Relaxed structures from a DFT study of the reaction N2H4* + Br* → NH2NH* + HBr* on Mo(110) precovered with 5.3 Br per nm²

They can include metastable forms and reference structures, such as a clean host or a free molecule. Learned potentials proposed many of the starting structures, and made any amorphous part.

A slab (Br6Mo64), relaxed in rev-vdW-DF2 with the first 32 atoms held:
70
Lattice="10.9074 0 0 -3.6358 10.2836 0 0 0 25" pbc="T T F"
Mo 0 0 6
Mo 2.727 0 6
Mo 5.454 0 6
Mo 8.181 0 6
Mo -0.909 2.571 6
Mo 1.818 2.571 6
Mo 4.545 2.571 6
Mo 7.272 2.571 6
Mo -1.818 5.142 6
Mo 0.909 5.142 6
Mo 3.636 5.142 6
Mo 6.363 5.142 6
Mo -2.727 7.713 6
Mo 0 7.713 6
Mo 2.727 7.713 6
Mo 5.454 7.713 6
Mo 0.909 1.285 8.226
Mo 3.636 1.285 8.226
Mo 6.363 1.285 8.226
Mo 9.089 1.285 8.226
Mo 0 3.856 8.226
Mo 2.727 3.856 8.226
Mo 5.454 3.856 8.226
Mo 8.181 3.856 8.226
Mo -0.909 6.427 8.226
Mo 1.818 6.427 8.226
Mo 4.545 6.427 8.226
Mo 7.272 6.427 8.226
Mo -1.818 8.998 8.226
Mo 0.909 8.998 8.226
Mo 3.636 8.998 8.226
Mo 6.363 8.998 8.226
Mo -0.014 7.723 10.416
Mo 5.468 7.701 10.415
Mo 8.174 0.005 10.484
Mo 10.895 0.002 10.464
Mo -0.909 2.571 10.484
Mo 1.833 2.563 10.454
Mo 4.545 2.571 10.479
Mo 7.257 2.579 10.455
Mo -1.805 5.139 10.464
Mo 0.916 5.137 10.484
Mo 6.377 5.142 10.471
Mo 3.635 5.152 10.451
Mo -2.727 7.712 10.465
Mo 2.727 7.713 10.483
Mo -0.923 10.282 10.471
Mo 1.819 10.273 10.452
Mo 3.658 1.248 12.566
Mo 9.045 1.335 12.591
Mo 0.045 3.807 12.591
Mo 5.432 3.892 12.565
Mo 1.726 6.476 12.56
Mo 7.205 6.496 12.576
Mo -1.749 8.928 12.576
Mo 3.729 8.949 12.56
Mo 0.891 1.281 12.73
Mo 6.362 1.276 12.731
Mo 2.727 3.865 12.731
Mo 8.199 3.858 12.732
Mo -0.945 6.425 12.66
Mo 4.569 6.395 12.66
Mo 0.886 9.03 12.661
Mo 6.399 8.998 12.66
Br 3.018 5.753 14.746
Br 2.437 9.671 14.746
Br 10.152 0.354 14.77
Br 2.547 2.063 14.775
Br 6.54 3.08 14.776
Br -1.062 4.786 14.771
